Relaxed surfaces of Ca4PdO6 (R-3c)

Miller indices refer to the conventional cell with roughly a = 9.3 Å, c = 11.2 Å. A slab's termination, or an adsorbate's site, needn't be the most stable one. Unless it was free, the lattice is the bulk crystal's, which may come from another functional.

A (11-20) slab (24 Ca, 36 O and 6 Pd atoms), relaxed in r2SCAN+rVV10:
66
Lattice="6.5026 0 0 -0.1202 9.1527 0 0 0 27.6485" pbc="T T F"
O 0.413 5.689 7.606
O 2.658 8.04 7.606
Ca 0.939 0.627 7.743
Ca 2.252 3.949 7.743
Ca 4.787 6.865 8.135
O 2.838 1.76 8.237
O 0.354 2.816 8.237
O 4.369 4.589 8.592
O 5.205 9.141 8.592
Ca 4.847 2.288 9.057
Pd 6.356 4.578 9.164
Ca 1.536 6.865 9.173
Pd 3.218 9.151 9.164
O 1.757 4.64 9.846
O 1.314 9.089 9.846
O 6.018 6.265 10.2
O 3.556 7.464 10.2
Ca 1.596 2.288 10.501
O 3.817 1.101 10.802
O 5.877 3.476 10.802
Ca 3.937 5.146 10.914
Ca 5.636 8.583 10.914
Ca 0.671 5.184 12.113
Ca 2.4 8.545 12.113
O 0.467 1.118 12.217
O 2.724 3.458 12.217
Ca 4.847 2.288 12.544
O 2.815 6.248 12.756
O 0.256 7.481 12.756
O 5.119 4.649 13.245
O 4.455 9.08 13.245
Pd 0 0 13.824
Pd 3.191 4.576 13.824
Ca 4.787 6.865 13.792
Ca 1.596 2.288 13.856
O 1.928 0.073 14.404
O 1.263 4.504 14.404
O 6.126 1.672 14.893
O 3.567 2.904 14.893
Ca 1.536 6.865 15.105
O 3.659 5.694 15.431
O 5.915 8.035 15.431
Ca 3.983 0.607 15.535
Ca 5.711 3.969 15.535
Ca 0.746 0.57 16.734
Ca 2.445 4.007 16.734
O 0.505 5.677 16.846
O 2.566 8.052 16.846
Ca 4.787 6.865 17.148
O 2.826 1.689 17.448
O 0.365 2.887 17.448
O 5.069 0.064 17.802
O 4.625 4.512 17.802
Pd 3.165 0.002 18.484
Ca 4.847 2.288 18.476
Pd 0.026 4.575 18.484
Ca 1.536 6.865 18.592
O 1.177 0.012 19.056
O 2.014 4.564 19.056
O 6.029 6.337 19.412
O 3.545 7.392 19.412
Ca 1.596 2.288 19.513
Ca 4.13 5.204 19.906
Ca 5.443 8.525 19.906
O 3.724 1.113 20.043
O 5.969 3.464 20.043

A (12-32) slab (32 Ca, 48 O and 8 Pd atoms), relaxed in r2SCAN+rVV10:
88
Lattice="9.1535 0 0 -0.0854 11.2972 0 0 0 25.6543" pbc="T T F"
Ca 6.763 3.07 7.341
O 8.855 2.295 7.684
O 7.767 5.043 7.71
O 4.899 2.1 7.951
O 1.529 4.525 7.993
Ca 0.292 6.507 8.023
Ca 1.992 1.988 8.147
O 0.868 11.16 8.425
Ca 5.314 0.056 8.573
O 7.29 10.444 8.621
Pd 8.962 9.474 8.799
Pd 8.988 3.874 8.854
O 1.553 8.269 8.993
O 7.929 7.811 9.287
Ca 3.761 7.563 9.443
O 4.466 5.214 9.603
Ca 8.438 1.031 9.684
O 7.297 3.214 9.723
Ca 6.8 5.732 9.679
O 4.354 9.698 10
Ca 2.154 10.336 9.996
O 3.368 1.063 10.133
O 1.006 2.773 10.103
Ca 2.228 4.724 10.112
Ca 5.086 2.822 10.225
O -0.004 5.43 10.182
O 6.157 0.65 10.582
Ca 6.674 9.284 10.735
O -0.064 9.834 10.688
O 5.498 7.314 11.074
Ca 0.474 7.463 11.195
O 2.744 6.722 11.268
Pd 4.375 11.243 11.413
Pd 4.454 5.671 11.569
Ca 8.428 3.804 11.872
O 6.154 4.651 11.855
Ca 2.183 1.934 12.042
O 3.376 4.035 12.032
O 8.998 1.195 12.139
O 2.692 10.55 12.258
Ca 6.766 0.835 12.721
O 4.507 1.461 12.701
Ca 3.774 8.428 12.664
O 5.46 10.152 12.738
Ca 6.708 6.614 12.933
O 7.929 8.594 12.916
O 8.967 5.988 12.953
Ca 0.461 10.319 12.991
O 1.543 8.196 13.397
O 4.476 6.254 13.515
O 0.945 3.414 13.623
Ca 2.138 5.515 13.612
O 7.32 2.798 13.799
Ca 5.046 3.645 13.783
Pd 9.02 1.778 14.086
Pd 9.013 7.504 14.241
O 1.576 0.727 14.387
Ca 3.761 11.283 14.459
O 7.977 0.135 14.581
Ca 6.715 9.462 14.919
O 4.3 8.912 14.966
O 7.317 6.8 15.072
Ca 8.388 4.627 15.429
O 4.325 2.019 15.472
Ca 2.092 2.726 15.542
O 0.953 6.386 15.521
O 3.315 4.677 15.552
Ca 2.081 8.41 15.658
O 9.035 9.049 15.654
O 6.177 4.236 15.931
Ca 6.674 1.718 15.975
Ca 5.036 6.419 15.97
O 9.008 2.235 16.051
Ca 0.474 11.183 16.211
O 5.46 10.936 16.368
O 2.682 10.477 16.662
Pd 4.486 3.575 16.8
Pd 4.427 9.272 16.855
O 6.098 8.302 17.033
Ca 8.16 7.393 17.082
O 3.367 7.587 17.229
Ca 2.329 5.461 17.507
Ca 4.028 0.943 17.631
O 2.792 2.924 17.662
O 8.575 5.349 17.703
O 5.707 2.406 17.944
O 4.619 5.155 17.97
Ca 6.711 4.379 18.313

A (21-31) slab (32 Ca, 48 O and 8 Pd atoms), relaxed in r2SCAN+rVV10 with the first 37 atoms held:
88
Lattice="6.5026 0 0 -0.1803 14.4853 0 0 0 28.3116" pbc="T T F"
O 3.643 1.921 12.045
Ca 1.536 3.168 12.05
O 1.806 5.615 12.193
Ca 1.475 7.898 12.344
O 4.997 10.325 12.544
O 2.692 11.994 12.627
Ca 2.258 14.367 12.732
O 5.931 4.164 12.8
O 0.139 13.138 13.012
O 6.003 6.994 13.135
Pd 3.071 10.066 13.074
O 0.391 1.483 13.347
Ca 3.884 5.765 13.415
O 3.45 8.139 13.52
O 1.145 9.807 13.603
Ca 4.667 12.235 13.803
O 4.516 0.032 13.954
Ca 4.787 2.479 14.098
O 2.68 3.726 14.102
Ca 5.57 8.949 14.486
Pd 6.262 14.404 14.533
Ca 0.632 5.373 14.58
O 3.523 10.596 14.964
Ca 1.415 11.843 14.968
O 1.686 14.29 15.112
Ca 1.536 2.087 15.263
O 5.058 4.515 15.463
O 2.752 6.183 15.546
Ca 2.319 8.557 15.651
O 5.811 12.839 15.719
O 0.199 7.328 15.931
Pd 3.131 4.256 15.992
O 6.063 1.184 16.054
O 0.271 10.158 16.266
Ca 3.763 14.44 16.334
O 3.51 2.328 16.439
O 1.205 3.997 16.522
O -0.111 13.33 7.722
O 2.598 0.964 8.282
O 4.146 11.955 8.286
Ca 4.426 14.195 8.267
Pd 6 11.715 8.771
Ca 0.824 2.401 8.939
Ca 1.167 9.24 9.348
Ca 1.42 13.653 9.267
O 1.464 11.401 9.482
O 5.185 1.623 9.593
O 2.76 3.388 9.824
O 5.65 9.96 9.823
Ca 2.285 5.538 10.014
Pd 3.2 1.423 10.133
O 0.305 4.375 10.145
O 0.526 7.28 10.366
Ca 3.679 11.507 10.439
O 5.881 12.773 10.378
O 3.379 13.995 10.562
O 1.302 1.11 10.718
Ca 4.791 3.581 10.78
O 4.402 5.938 11.029
O 2.65 9.426 11.14
Ca 4.822 8.351 11.212
Ca 5.661 0.302 11.556
Pd 6.368 5.738 11.572
Ca 0.522 11.27 11.707
Ca 4.72 6.391 16.826
O 4.496 8.713 16.865
Ca 4.705 11.223 16.986
O 2.517 12.484 17.045
Ca 5.568 3.063 17.264
Pd -0.089 8.586 17.479
Ca 0.587 14.025 17.575
Ca 1.45 6.153 17.708
O 3.48 4.697 17.936
O 1.918 8.395 17.982
Ca 1.503 10.761 18.26
O 4.99 13.277 18.316
Ca 2.186 2.569 18.421
O 3.014 0.488 18.536
O 5.919 6.996 18.61
O 0.115 1.893 18.814
O 6.006 9.921 18.932
Pd 3.093 12.979 18.983
Ca 4.053 8.8 19.074
O 3.548 10.999 19.186
O 1.112 12.684 19.425
Ca 5.004 0.612 19.738
Ca 5.562 11.897 20.093
O 3.975 13.357 20.766
